Relaxed structures: R-3m RbTbSe2(0001) on P63/mmc InSe(0001)

2 cells of RbTbSe2(0001) on 2 of InSe(0001), with [11-20] along [11-20]; the film is strained by −4.5% and −4.5% in the plane and +2.8% along its normal. The learned potential PET-MAD placed the film on the substrate, for up to three pairs of terminations. DFT then relaxed up to 6 Å on each side of the interface, with the rest of the substrate held and the rest of the film rigid, and the same atoms of each slab alone.

The interface (12 In, 6 Rb, 24 Se and 6 Tb atoms), relaxed in r2SCAN+rVV10:
48
Lattice="4.0256 0 0 0 6.9726 0 0 0 64" pbc="T T F"
Se 0.006 2.33 7.544
Se 2.019 5.816 7.544
In 2.019 1.17 8.813
In 0.006 4.656 8.813
In 2.013 1.162 11.611
In 0 4.648 11.611
Se 0 2.324 12.879
Se 2.013 5.81 12.879
Se 2.013 1.162 16.008
Se 0 4.648 16.008
In 0 2.324 17.275
In 2.013 5.81 17.275
In 0 2.324 20.066
In 2.013 5.81 20.066
Se 2.013 1.162 21.334
Se 0 4.648 21.334
Se 0 2.324 24.463
Se 2.013 5.81 24.463
In 2.013 1.157 25.719
In 0 4.651 25.717
In 2.023 1.14 28.499
In 0.006 4.672 28.496
Se 0.01 2.332 29.77
Se 2.019 5.807 29.804
Rb 2.027 3.43 32.66
Se 2.029 5.791 34.842
Se 0.016 2.254 34.864
Tb 2.029 1.104 36.492
Tb 0.016 4.619 36.469
Se 2.029 3.444 38.13
Se 0.016 6.927 38.146
Rb 0.017 2.282 40.562
Rb 2.03 5.768 40.562
Se 2.03 1.119 42.986
Se 0.017 4.605 42.986
Tb 2.031 3.444 44.623
Tb 0.018 6.931 44.623
Se 0.018 2.283 46.26
Se 2.031 5.769 46.26
Rb 2.03 1.12 48.681
Rb 0.017 4.606 48.681
Se 2.03 3.443 51.105
Se 0.017 6.929 51.105
Tb 0.016 2.266 52.749
Tb 2.029 5.779 52.737
Se 2.033 1.094 54.375
Se 0.017 4.631 54.366
Rb 2.032 3.432 56.525

The strained slab of R-3m RbTbSe2(0001) alone (6 Rb, 12 Se and 6 Tb atoms), relaxed in r2SCAN+rVV10:
24
Lattice="4.0256 0 0 0 6.9726 0 0 0 38.4" pbc="T T F"
Rb 2.032 3.446 7.346
Se 0.019 2.252 9.438
Se 2.032 5.803 9.417
Tb 2.032 1.104 11.086
Tb 0.019 4.625 11.059
Se 2.032 3.446 12.7
Se 0.019 6.93 12.718
Rb 0.02 2.283 15.133
Rb 2.033 5.769 15.133
Se 2.032 1.12 17.557
Se 0.02 4.606 17.557
Tb 2.033 3.445 19.194
Tb 0.021 6.932 19.194
Se 0.021 2.284 20.831
Se 2.034 5.77 20.831
Rb 2.033 1.121 23.253
Rb 0.02 4.607 23.253
Se 2.032 3.444 25.676
Se 0.02 6.93 25.676
Tb 0.019 2.267 27.32
Tb 2.032 5.78 27.308
Se 2.036 1.095 28.946
Se 0.02 4.632 28.938
Rb 2.035 3.433 31.096
